Relaxed surfaces of LaTh2Cr2N6 (I4/mmm)

Miller indices refer to the conventional cell with roughly a = 3.8 Å, c = 19.5 Å. A slab's termination, or an adsorbate's site, needn't be the most stable one. Unless it was free, the lattice is the bulk crystal's, which may come from another functional.

A (101) slab (12 Cr, 6 La, 36 N and 12 Th atoms), relaxed in PBEsol:
66
Lattice="7.553 0 0 -1.8893 10.0122 0 0 0 26.0874" pbc="T T F"
N 0.079 2.206 7.663
N 3.856 2.206 7.663
Cr 1.803 2.499 7.976
Cr 5.58 2.499 7.976
N 1.898 4.183 8.596
N 5.675 4.183 8.596
N -0.006 8.039 8.762
N 3.771 8.039 8.762
Th 1.88 6.568 8.874
Th 5.656 6.568 8.874
La 0.019 0.045 9.235
La 3.795 0.045 9.235
N 1.918 1.702 9.575
N 5.694 1.702 9.575
Th -0.019 3.507 10.11
Th 3.758 3.507 10.11
N -0.006 5.816 10.518
N 3.77 5.816 10.518
N 1.885 7.955 10.81
N 5.662 7.955 10.81
Cr -0.001 7.795 10.874
Cr 3.775 7.795 10.874
N 0.005 1.332 11.451
N 3.781 1.332 11.451
Cr 1.893 1.455 11.523
Cr 5.67 1.455 11.523
N 1.892 3.494 11.98
N 5.668 3.494 11.98
Th 1.886 5.834 12.443
Th 5.663 5.834 12.443
N -0.002 7.57 12.726
N 3.775 7.57 12.726
La 1.889 9.3 13.044
La 5.666 9.3 13.044
N 1.893 1.018 13.362
N 5.669 1.018 13.362
Th 0.005 2.754 13.644
Th 3.782 2.754 13.644
N 0 5.093 14.108
N 3.776 5.093 14.108
Cr -0.002 7.133 14.564
Cr 3.775 7.133 14.564
N 1.887 7.256 14.637
N 5.663 7.256 14.637
Cr 1.893 0.793 15.214
Cr 5.669 0.793 15.214
N 0.006 0.633 15.277
N 3.783 0.633 15.277
N 1.898 2.772 15.57
N 5.674 2.772 15.57
Th 1.91 5.081 15.978
Th 5.687 5.081 15.978
N -0.026 6.886 16.512
N 3.75 6.886 16.512
La 1.872 8.543 16.852
La 5.649 8.543 16.852
Th 0.012 2.019 17.213
Th 3.788 2.019 17.213
N 1.897 0.549 17.326
N 5.674 0.549 17.326
N -0.007 4.404 17.492
N 3.769 4.404 17.492
Cr 0.088 6.089 18.111
Cr 3.865 6.089 18.111
N 1.812 6.381 18.425
N 5.589 6.381 18.425

A (110) slab (16 Cr, 8 La, 48 N and 16 Th atoms), relaxed in PBEsol:
88
Lattice="10.1889 0 0 -2.8011 10.3109 0 0 0 26.3186" pbc="T T F"
N 1.673 1.621 7.93
N 6.662 7.691 7.883
N -0.794 7.799 7.902
N 7.013 3.583 7.956
La -2.657 9.974 8.537
La 8.555 5.527 8.56
N 8.326 0.934 8.867
N 0.364 4.268 8.941
Cr 7.284 2.287 9.028
Cr 1.414 2.903 9.02
Cr 6.019 7.314 9.324
Cr -0.126 8.19 9.332
Th 3.472 0.851 9.354
N 5.704 1.446 9.386
N 3.005 3.731 9.38
Th 5.229 4.354 9.377
Th 1.995 6.073 9.384
N 4.214 6.767 9.388
N 1.674 8.731 9.372
Th 3.893 9.425 9.358
N 6.8 5.956 10.274
N -0.892 9.558 10.259
N -0.163 6.773 10.416
N 6.076 8.758 10.369
N 1.311 1.972 10.521
N 7.384 3.208 10.552
La 9.455 2.609 11.661
Cr 1.743 0.524 11.808
N 3.725 1.03 11.78
N 4.975 4.186 11.81
N 2.281 6.153 11.779
La 8.035 7.75 11.786
N 3.605 9.329 11.755
Th 5.986 1.728 11.91
Th 2.684 3.484 11.923
Cr 6.973 4.695 11.851
Th 1.318 8.695 11.949
Cr 5.57 9.741 11.91
Cr 0.306 5.765 11.978
Th 4.6 6.797 11.965
N 8.142 0.872 13.019
N 0.573 4.289 13.033
N 6.692 6.044 13.118
N -0.801 9.504 13.107
N 1.303 1.733 13.203
N 5.995 8.585 13.214
N 7.422 3.489 13.288
N -0.147 6.906 13.302
Cr 7.689 2.013 14.343
Th 3.395 0.98 14.357
Th 5.311 4.293 14.398
Th 2.009 6.05 14.412
Cr -0.375 8.348 14.411
Th 3.877 9.393 14.373
La 10.15 0.027 14.536
N 5.714 1.625 14.542
Cr 1.022 3.082 14.47
N 3.02 3.592 14.511
N 4.27 6.748 14.541
Cr 6.252 7.253 14.513
N 1.589 8.76 14.566
La 8.729 5.169 14.661
N 0.611 4.57 15.77
N 6.684 5.806 15.799
N 8.158 1.004 15.905
N 1.195 1.821 16.047
N -0.881 9.331 15.952
N 6.087 8.531 16.063
N 3.781 1.01 16.933
Th 6 1.704 16.937
Th 2.766 3.423 16.944
N 4.991 4.046 16.941
N 2.292 6.332 16.935
N 3.52 9.358 16.95
Cr 1.977 0.464 16.998
Th 4.523 6.927 16.967
Th 1.301 8.664 16.963
Cr 5.32 9.899 16.99
Cr 6.581 4.874 17.3
Cr 0.711 5.491 17.294
N 7.632 3.51 17.377
N -0.33 6.844 17.457
La -0.56 2.251 17.76
La 7.851 8.115 17.784
N 1.334 0.085 18.439
N 0.982 4.195 18.366
N 6.323 6.156 18.391
N 5.988 10.291 18.42

A (001) slab (8 Cr, 4 La, 24 N and 8 Th atoms), relaxed in PBEsol:
44
Lattice="5.3423 0 0 0 5.3393 0 0 0 35.3052" pbc="T T F"
La 2.671 2.67 8.15
N 1.351 1.35 9.616
N 3.992 1.35 9.616
N 1.351 3.99 9.616
N 3.992 3.99 9.616
Cr 2.671 0 9.775
Cr 0 2.67 9.776
Th 0 0 11.246
Th 2.671 2.67 11.443
N 2.671 0 11.751
N 0 2.67 11.752
N 0 0 13.699
N 2.671 2.67 13.744
Th 2.671 0 14.115
Th 0 2.67 14.116
Cr 0 0 15.702
Cr 2.671 2.67 15.735
N 1.334 1.333 15.853
N 4.008 1.333 15.853
N 1.334 4.006 15.853
N 4.008 4.006 15.853
La 2.671 0 17.652
La 0 2.67 17.654
N 1.337 1.336 19.453
N 4.006 1.336 19.453
N 1.337 4.003 19.453
N 4.006 4.003 19.453
Cr 0 0 19.571
Cr 2.671 2.67 19.604
Th 2.671 0 21.19
Th 0 2.67 21.191
N 0 0 21.562
N 2.671 2.67 21.607
N 2.671 0 23.554
N 0 2.67 23.554
Th 0 0 23.863
Th 2.671 2.67 24.059
Cr 2.671 0 25.53
Cr 0 2.67 25.531
N 1.32 1.32 25.689
N 4.022 1.32 25.689
N 1.32 4.019 25.689
N 4.022 4.019 25.689
La 0 0 27.156

A (100) slab (24 Cr, 12 La, 72 N and 24 Th atoms, net moment 0.1 μB), relaxed in PBEsol:
132
Lattice="7.553 0 0 0 19.6652 0 0 0 25.0813" pbc="T T F"
N 1.979 7.865 7.587
N 5.753 7.865 7.587
N 1.979 11.8 7.587
N 5.753 11.8 7.587
N 1.882 1.94 7.67
N 5.658 1.94 7.67
N 1.882 17.725 7.67
N 5.658 17.725 7.67
Cr 3.683 7.557 7.849
Cr 7.458 7.557 7.848
Cr 3.683 12.109 7.849
Cr 7.458 12.108 7.848
La 3.768 0 7.861
La 7.545 0 7.861
Th 3.769 3.42 8.056
Th 7.545 3.42 8.056
Th 3.769 16.245 8.056
Th 7.545 16.245 8.056
N 0.012 5.781 8.167
N 3.788 5.781 8.169
N 0.012 13.884 8.167
N 3.788 13.884 8.169
La 1.907 9.833 9.45
La 5.683 9.833 9.452
N 0.037 8.049 9.56
N 3.813 8.049 9.561
N 0.037 11.616 9.56
N 3.813 11.616 9.561
N 3.768 1.684 9.708
N 7.544 1.684 9.708
N 3.768 17.981 9.708
N 7.544 17.981 9.708
Cr 1.88 1.838 9.815
Cr 5.656 1.838 9.815
N 1.877 3.854 9.774
N 5.654 3.854 9.775
Th 1.87 6.212 9.774
Th 5.646 6.212 9.775
Th 1.87 13.453 9.774
Th 5.646 13.453 9.775
N 1.877 15.811 9.774
N 5.654 15.811 9.775
Cr 1.88 17.827 9.815
Cr 5.656 17.827 9.815
Cr 0.005 7.959 11.516
Cr 3.782 7.959 11.516
N 1.892 8.088 11.478
N 5.668 8.088 11.478
N 1.892 11.577 11.478
N 5.668 11.577 11.478
Cr 0.005 11.706 11.516
Cr 3.782 11.706 11.516
N -0.001 5.884 11.63
N 3.776 5.884 11.631
N -0.001 13.781 11.63
N 3.776 13.781 11.631
La 3.766 0 11.717
La 7.543 0 11.716
N 1.879 1.757 11.671
N 5.655 1.757 11.671
Th 3.769 3.51 11.692
Th 7.545 3.51 11.692
Th 3.769 16.155 11.692
Th 7.545 16.155 11.692
N 1.879 17.908 11.671
N 5.655 17.908 11.671
Th 1.891 6.323 13.39
Th 5.667 6.323 13.39
N 0.004 8.075 13.41
N 3.781 8.075 13.41
La 1.893 9.833 13.365
La 5.67 9.833 13.365
N 0.004 11.59 13.41
N 3.781 11.59 13.41
Th 1.891 13.343 13.39
Th 5.667 13.343 13.39
N 1.884 3.948 13.451
N 5.66 3.948 13.451
N 1.884 15.717 13.451
N 5.66 15.717 13.451
N 3.768 1.745 13.603
N 7.544 1.745 13.603
Cr 1.878 1.874 13.565
Cr 5.654 1.873 13.565
Cr 1.878 17.792 13.565
Cr 5.654 17.792 13.565
N 3.768 17.92 13.603
N 7.544 17.92 13.603
Th 0.013 3.621 15.306
Th 3.79 3.62 15.307
N 0.005 5.978 15.307
N 3.782 5.978 15.307
Cr 0.003 7.994 15.267
Cr 3.78 7.994 15.266
Cr 0.003 11.671 15.267
Cr 3.78 11.671 15.266
N 0.005 13.687 15.307
N 3.782 13.687 15.307
Th 0.013 16.044 15.306
Th 3.79 16.045 15.307
N 1.892 8.149 15.373
N 5.668 8.149 15.374
N 1.892 11.516 15.373
N 5.668 11.516 15.374
N 1.846 1.784 15.52
N 5.623 1.783 15.521
N 1.846 17.881 15.52
N 5.623 17.882 15.521
La 3.753 0 15.631
La 7.529 0 15.63
N 1.871 4.052 16.912
N 5.648 4.051 16.914
N 1.871 15.613 16.912
N 5.648 15.614 16.914
Th 1.891 6.413 17.025
Th 5.667 6.413 17.025
Th 1.891 13.252 17.025
Th 5.667 13.252 17.025
Cr 1.976 2.276 17.233
Cr 5.754 2.276 17.234
La 1.891 9.833 17.22
La 5.668 9.833 17.22
Cr 1.976 17.389 17.233
Cr 5.754 17.39 17.234
N 0.001 7.892 17.411
N 3.778 7.892 17.412
N 0.001 11.773 17.411
N 3.778 11.773 17.412
N 3.68 1.968 17.495
N 7.46 1.968 17.494
N 3.68 17.698 17.495
N 7.46 17.697 17.494

A (105) slab (16 Cr, 8 La, 48 N and 16 Th atoms), relaxed in PBEsol:
88
Lattice="7.553 0 0 -1.8935 13.6315 0 0 0 26.5319" pbc="T T F"
N 0.007 2.011 8.158
N 3.783 2.011 8.158
N -0.001 9.644 8.408
N 3.776 9.644 8.408
N 1.899 5.954 8.829
N 5.675 5.954 8.829
La 1.894 3.107 9.021
La 5.67 3.107 9.021
Th 1.887 8.507 8.978
Th 5.664 8.507 8.978
Cr 0.003 0.679 9.17
Cr 3.779 0.679 9.17
Cr -0.002 5.878 9.226
Cr 3.775 5.878 9.226
N 1.894 0.502 9.285
N 5.671 0.502 9.285
Th 0 11.59 9.641
Th 3.776 11.59 9.641
N 0.006 4.527 10.314
N 3.783 4.526 10.314
N 0.008 7.265 10.552
N 3.784 7.265 10.552
N 1.889 12.809 10.602
N 5.665 12.809 10.602
N 1.887 10.017 10.697
N 5.663 10.018 10.697
N 1.893 3.195 11.667
N 5.67 3.195 11.667
Th 1.892 5.721 11.653
Th 5.668 5.721 11.653
La 1.894 0.548 11.818
La 5.67 0.548 11.818
Cr 0.005 3.236 11.793
Cr 3.781 3.236 11.793
Cr 1.889 11.459 12.054
Cr 5.665 11.459 12.054
N 0 11.583 12.101
N 3.776 11.583 12.101
Th 0.002 9 12.261
Th 3.779 9 12.261
N 0.006 1.868 13.056
N 3.783 1.868 13.056
N 0.004 4.709 13.225
N 3.78 4.709 13.225
N 1.892 7.413 13.307
N 5.668 7.413 13.307
N 1.89 10.254 13.476
N 5.666 10.254 13.476
Th 1.893 3.122 14.271
Th 5.67 3.122 14.271
N 1.896 0.54 14.431
N 5.672 0.54 14.431
Cr 0.007 0.663 14.477
Cr 3.783 0.663 14.477
Cr 1.891 8.887 14.738
Cr 5.667 8.887 14.738
La 0.002 11.574 14.714
La 3.778 11.574 14.714
Th 0.004 6.401 14.879
Th 3.781 6.401 14.879
N 0.002 8.927 14.865
N 3.779 8.927 14.865
N 0.009 2.105 15.835
N 3.785 2.105 15.835
N 1.89 12.945 15.929
N 5.667 12.945 15.929
N 1.888 4.858 15.98
N 5.664 4.858 15.98
N 1.89 7.596 16.218
N 5.666 7.596 16.218
Th 1.896 0.532 16.891
Th 5.672 0.532 16.891
N 0.001 11.62 17.247
N 3.778 11.62 17.247
Cr 1.898 6.244 17.306
Cr 5.674 6.244 17.306
Cr 1.893 11.443 17.362
Cr 5.669 11.443 17.362
La 0.002 9.015 17.511
La 3.778 9.015 17.511
Th 0.008 3.615 17.553
Th 3.785 3.615 17.553
N -0.003 6.168 17.703
N 3.773 6.168 17.703
N 1.897 2.478 18.124
N 5.673 2.478 18.124
N 1.889 10.111 18.374
N 5.666 10.111 18.374

A (103) slab (16 Cr, 8 La, 48 N and 16 Th atoms), relaxed in PBEsol:
88
Lattice="7.553 0 0 1.8851 11.3477 0 0 0 30.2046" pbc="T T F"
N 1.892 0.194 8.045
N 5.669 0.194 8.045
Th 3.78 1.096 8.806
Th 7.557 1.096 8.806
N 1.89 10.169 9.429
N 5.666 10.169 9.429
Cr 3.778 10.287 9.489
Cr 7.555 10.287 9.489
N 3.776 3.116 10.184
N 7.553 3.116 10.184
La 1.891 7.699 10.247
La 5.667 7.699 10.247
N 1.894 0.484 10.722
N 5.671 0.484 10.722
N 1.883 5.203 10.789
N 5.659 5.203 10.789
Cr 3.788 4.75 10.877
Cr 7.564 4.75 10.877
N 3.779 9.039 10.988
N 7.555 9.039 10.988
Th 1.894 2.545 11.8
Th 5.67 2.545 11.8
Th 1.89 10.638 12.02
Th 5.667 10.638 12.02
N 3.778 4.209 12.585
N 7.555 4.209 12.585
N 1.891 8.162 12.66
N 5.667 8.162 12.66
Cr 3.778 8.256 12.759
Cr 7.555 8.256 12.759
N 3.781 1.323 13.202
N 7.558 1.323 13.202
La 1.891 5.69 13.436
La 5.667 5.69 13.436
N 3.779 10.047 13.772
N 7.555 10.047 13.772
Cr 3.781 3.1 14.196
Cr 7.557 3.1 14.196
N 1.893 3.21 14.235
N 5.669 3.21 14.235
N 3.779 7.249 14.338
N 7.556 7.249 14.338
Th 1.894 0.74 15.001
Th 5.67 0.74 15.001
Th 1.891 8.759 15.203
Th 5.668 8.759 15.203
N 3.782 2.25 15.867
N 7.559 2.25 15.867
N 1.892 6.289 15.969
N 5.669 6.289 15.969
Cr 3.781 6.398 16.009
Cr 7.557 6.398 16.009
N 1.891 10.799 16.433
N 5.668 10.799 16.433
La 1.894 3.809 16.768
La 5.671 3.809 16.768
N 3.78 8.176 17.003
N 7.557 8.176 17.003
Cr 3.783 1.242 17.445
Cr 7.56 1.242 17.445
N 1.894 1.336 17.544
N 5.671 1.336 17.544
N 3.783 5.29 17.62
N 7.56 5.29 17.62
Th 3.78 10.208 18.184
Th 7.556 10.208 18.184
Th 1.891 6.954 18.405
Th 5.668 6.954 18.405
N 3.783 0.459 19.216
N 7.559 0.459 19.216
Cr 3.774 4.748 19.327
Cr 7.55 4.748 19.327
N 1.902 4.296 19.416
N 5.679 4.296 19.416
N 1.89 9.015 19.482
N 5.667 9.015 19.482
La 1.894 1.8 19.958
La 5.671 1.8 19.958
N 3.785 6.383 20.02
N 7.562 6.383 20.02
Cr 1.892 10.559 20.715
Cr 5.668 10.559 20.715
N 3.781 10.677 20.776
N 7.557 10.677 20.776
Th 3.781 8.403 21.399
Th 7.558 8.403 21.399
N 1.893 9.304 22.16
N 5.669 9.304 22.16

A (102) slab (24 Cr, 12 La, 72 N and 24 Th atoms), relaxed in PBEsol:
132
Lattice="7.553 0 0 -0.0042 21.0658 0 0 0 26.6884" pbc="T T F"
N 0.07 2.42 7.691
N 3.847 2.42 7.691
Cr 1.819 2.667 8.034
Cr 5.596 2.667 8.034
N -0.002 13.476 7.966
N 3.775 13.476 7.966
Th 1.886 14.49 8.574
Th 5.663 14.49 8.574
La 0.021 0.126 8.979
La 3.797 0.126 8.979
N 1.903 4.221 8.951
N 5.679 4.221 8.951
N 1.914 1.582 9.483
N 5.69 1.582 9.483
N 1.886 12.347 9.536
N 5.663 12.347 9.536
Th 1.88 6.539 9.628
Th 5.656 6.539 9.628
Cr -0.001 12.46 9.593
Cr 3.775 12.46 9.593
N 1.88 16.685 9.649
N 5.656 16.685 9.649
N 3.767 7.992 9.769
N 7.544 7.992 9.769
N 3.763 18.826 9.927
N 7.539 18.826 9.927
Cr 1.902 18.403 10.086
Cr 5.678 18.402 10.087
Th 3.762 3.332 10.32
Th 7.539 3.332 10.32
La 1.888 9.907 10.596
La 5.665 9.907 10.596
N 0 14.187 10.552
N 3.777 14.187 10.552
N 3.772 5.513 11.12
N 7.548 5.513 11.12
N -0.001 11.474 11.235
N 3.775 11.474 11.235
N 0.007 0.957 11.285
N 3.784 0.957 11.285
Th 0.004 16.368 11.335
Th 3.78 16.368 11.335
Cr 1.895 1.057 11.391
Cr 5.671 1.057 11.391
Cr 3.773 7.406 11.811
Cr 7.55 7.406 11.811
N 1.884 7.568 11.78
N 5.66 7.568 11.78
N 1.886 18.129 11.863
N 5.662 18.129 11.863
Th 1.888 13.153 11.988
Th 5.664 13.153 11.988
N 1.89 2.983 12.152
N 5.666 2.983 12.152
La -0.001 19.703 12.461
La 3.776 19.703 12.461
N 1.887 15.382 12.9
N 5.664 15.382 12.9
Th 1.885 5.197 13.008
Th 5.662 5.197 13.008
N 1.887 10.775 13.002
N 5.664 10.775 13.002
Cr -0.001 10.897 13.032
Cr 3.776 10.897 13.032
N 1.895 0.296 13.097
N 5.672 0.296 13.097
N 3.772 6.852 13.592
N 7.549 6.852 13.592
Th 0.006 1.951 13.68
Th 3.783 1.951 13.68
Cr 1.888 17.317 13.657
Cr 5.665 17.317 13.657
N 0 17.439 13.686
N 3.777 17.439 13.686
N 0 12.832 13.789
N 3.777 12.832 13.789
La 1.888 8.511 14.227
La 5.664 8.511 14.227
N 0.002 4.164 14.536
N 3.778 4.164 14.536
Th -0.001 15.06 14.7
Th 3.776 15.06 14.7
N 0.002 10.085 14.826
N 3.778 10.085 14.826
N 0.003 20.645 14.909
N 3.78 20.645 14.909
Cr 1.891 20.808 14.877
Cr 5.667 20.808 14.877
Cr 3.773 6.091 15.297
Cr 7.55 6.091 15.297
N 1.884 6.191 15.404
N 5.661 6.191 15.404
Th 1.883 11.846 15.354
Th 5.66 11.846 15.354
N 1.889 16.74 15.453
N 5.665 16.739 15.453
N 1.896 1.634 15.568
N 5.673 1.634 15.568
N 1.887 14.026 16.137
N 5.663 14.026 16.137
La -0.001 18.306 16.093
La 3.775 18.306 16.093
Th 1.905 3.816 16.369
Th 5.682 3.816 16.369
Cr 3.762 9.811 16.602
Cr 7.539 9.811 16.602
N 1.901 9.387 16.761
N 5.678 9.387 16.761
N 1.896 20.222 16.919
N 5.673 20.222 16.919
N 0.007 11.528 17.039
N 3.784 11.528 17.039
Th 0.012 0.609 17.061
Th 3.788 0.609 17.061
Cr 1.889 15.754 17.096
Cr 5.665 15.754 17.096
N 3.754 5.566 17.205
N 7.531 5.566 17.205
N 0.001 15.867 17.152
N 3.777 15.867 17.152
N 3.765 2.927 17.738
N 7.542 2.927 17.738
La 1.87 7.022 17.71
La 5.647 7.022 17.71
Th 0.001 13.723 18.114
Th 3.778 13.724 18.114
Cr 0.072 4.481 18.655
Cr 3.849 4.481 18.655
N 1.889 14.737 18.722
N 5.666 14.737 18.722
N 1.821 4.728 18.997
N 5.598 4.728 18.997
